Relaxed crystal structures

Y2W2O9 (P21/c), relaxed in r2SCAN:
{"group": "P2_1/c", "cell": {"a": 7.537, "b": 9.627, "c": 9.131, "beta": 108.05}, "sites": [["Y", "4e", 0.2069, 0.0482, 0.4306], ["Y", "4e", 0.2723, 0.0588, 0.8412], ["W", "4e", 0.0768, 0.7223, 0.4633], ["W", "4e", 0.436, 0.7441, 0.2674], ["O", "4e", -0.0022, 0.5916, 0.3175], ["O", "4e", 0.0537, 0.1038, 0.6077], ["O", "4e", 0.0941, 0.2046, 0.9319], ["O", "4e", 0.2358, 0.6336, 0.1455], ["O", "4e", 0.2482, 0.6819, 0.8665], ["O", "4e", 0.2745, 0.6197, 0.5814], ["O", "4e", 0.3923, 0.2114, 0.3351], ["O", "4e", 0.4372, 0.0931, 0.6536], ["O", "4e", 0.4891, 0.1125, 0.0884]]}

W3O8 (Pbam), relaxed in r2SCAN:
{"group": "Pbam", "cell": {"a": 10.387, "b": 14.036, "c": 3.783}, "sites": [["W", "4g", 0.0333, 0.1139, 0], ["W", "4g", 0.1209, 0.6659, 0], ["W", "4g", 0.2166, 0.4136, 0], ["O", "4g", 0.0616, 0.3479, 0], ["O", "4g", 0.1119, 0.9877, 0], ["O", "4g", 0.1382, 0.5311, 0], ["O", "4g", 0.1282, 0.8121, 0], ["O", "4g", 0.1888, 0.1718, 0], ["O", "4h", 0.027, 0.1158, 0.5], ["O", "4h", 0.1219, 0.6699, 0.5], ["O", "4h", 0.2261, 0.4083, 0.5]]}

W17O47 (P2/m), relaxed in r2SCAN:
{"group": "P2/m", "cell": {"a": 12.332, "b": 3.787, "c": 18.867, "beta": 102.6}, "sites": [["W", "1a", 0, 0, 0], ["W", "2m", 0.0021, 0, 0.1938], ["W", "2m", 0.0788, 0, 0.6238], ["W", "2m", 0.2171, 0, 0.4663], ["W", "2m", 0.2586, 0, 0.785], ["W", "2m", 0.2816, 0, 0.9601], ["W", "2m", 0.3044, 0, 0.2903], ["W", "2m", 0.3911, 0, 0.6497], ["W", "2m", 0.4688, 0, 0.1448], ["O", "1b", 0, 0.5, 0], ["O", "2m", 0.0321, 0, 0.1028], ["O", "2m", 0.0717, 0, 0.3996], ["O", "2m", 0.0922, 0, 0.7337], ["O", "2m", 0.1212, 0, 0.5386], ["O", "2m", 0.1444, 0, 0.2457], ["O", "2m", 0.1581, 0, 0.9992], ["O", "2m", 0.1706, 0, 0.8612], ["O", "2m", 0.2434, 0, 0.6768], ["O", "2m", 0.2782, 0, 0.3841], ["O", "2m", 0.3384, 0, 0.5501], ["O", "2m", 0.3602, 0, 0.1945], ["O", "2m", 0.3715, 0, 0.8822], ["O", "2m", 0.3934, 0, 0.045], ["O", "2m", 0.4121, 0, 0.7638], ["O", "2m", 0.4583, 0, 0.3355], ["O", "2n", 0.0051, 0.5, 0.8053], ["O", "2n", 0.083, 0.5, 0.6294], ["O", "2n", 0.2176, 0.5, 0.4677], ["O", "2n", 0.2583, 0.5, 0.7843], ["O", "2n", 0.2852, 0.5, 0.9574], ["O", "2n", 0.3032, 0.5, 0.2855], ["O", "2n", 0.3877, 0.5, 0.6523], ["O", "2n", 0.4764, 0.5, 0.1422]]}

W18O49 (P2/m), relaxed in r2SCAN:
{"group": "P2/m", "cell": {"a": 14.055, "b": 3.785, "c": 17.722, "beta": 110.66}, "sites": [["W", "2m", 0.024, 0, 0.7761], ["W", "2m", 0.0706, 0, 0.5724], ["W", "2m", 0.1245, 0, 0.0862], ["W", "2m", 0.2008, 0, 0.4136], ["W", "2m", 0.2458, 0, 0.7556], ["W", "2m", 0.2844, 0, 0.9527], ["W", "2m", 0.3526, 0, 0.2786], ["W", "2m", 0.3682, 0, 0.6274], ["W", "2m", 0.4944, 0, 0.8582], ["O", "1a", 0, 0, 0], ["O", "2m", 0.0354, 0, 0.1493], ["O", "2m", 0.0841, 0, 0.463], ["O", "2m", 0.0917, 0, 0.3124], ["O", "2m", 0.0972, 0, 0.6937], ["O", "2m", 0.1753, 0, 0.8408], ["O", "2m", 0.2062, 0, 0.0155], ["O", "2m", 0.2247, 0, 0.6359], ["O", "2m", 0.2343, 0, 0.1875], ["O", "2m", 0.2907, 0, 0.3577], ["O", "2m", 0.3045, 0, 0.5176], ["O", "2m", 0.3547, 0, 0.8683], ["O", "2m", 0.3825, 0, 0.7448], ["O", "2m", 0.4125, 0, 0.035], ["O", "2m", 0.4183, 0, 0.194], ["O", "2m", 0.4955, 0, 0.3528], ["O", "2n", 0.0326, 0.5, 0.7773], ["O", "2n", 0.073, 0.5, 0.5756], ["O", "2n", 0.1276, 0.5, 0.0864], ["O", "2n", 0.1969, 0.5, 0.4166], ["O", "2n", 0.246, 0.5, 0.7567], ["O", "2n", 0.2844, 0.5, 0.9483], ["O", "2n", 0.3574, 0.5, 0.2807], ["O", "2n", 0.365, 0.5, 0.6299], ["O", "2n", 0.487, 0.5, 0.8608]]}

Y2WO6 (P212121), relaxed in r2SCAN:
{"group": "P2_12_12_1", "cell": {"a": 5.231, "b": 8.58, "c": 20.807}, "sites": [["Y", "4a", 0.0083, 0.2478, 0.3006], ["Y", "4a", 0.0397, 0.7447, 0.932], ["Y", "4a", 0.0426, 0.0859, 0.0652], ["Y", "4a", 0.0886, 0.1041, 0.8347], ["W", "4a", 0.0142, 0.4773, 0.811], ["W", "4a", 0.0674, 0.4812, 0.0569], ["O", "4a", 0.1228, 0.8266, 0.6331], ["O", "4a", 0.1025, 0.8171, 0.4014], ["O", "4a", 0.179, 0.6218, 0.753], ["O", "4a", 0.1786, 0.1092, 0.3804], ["O", "4a", 0.1851, 0.0456, 0.502], ["O", "4a", 0.2074, 0.4517, 0.6212], ["O", "4a", 0.2139, 0.3793, 0.5025], ["O", "4a", 0.2081, 0.1263, 0.6407], ["O", "4a", 0.2262, 0.3181, 0.7784], ["O", "4a", 0.2407, 0.3249, 0.016], ["O", "4a", 0.2279, 0.4455, 0.3711], ["O", "4a", 0.2456, 0.0283, 0.2503]]}
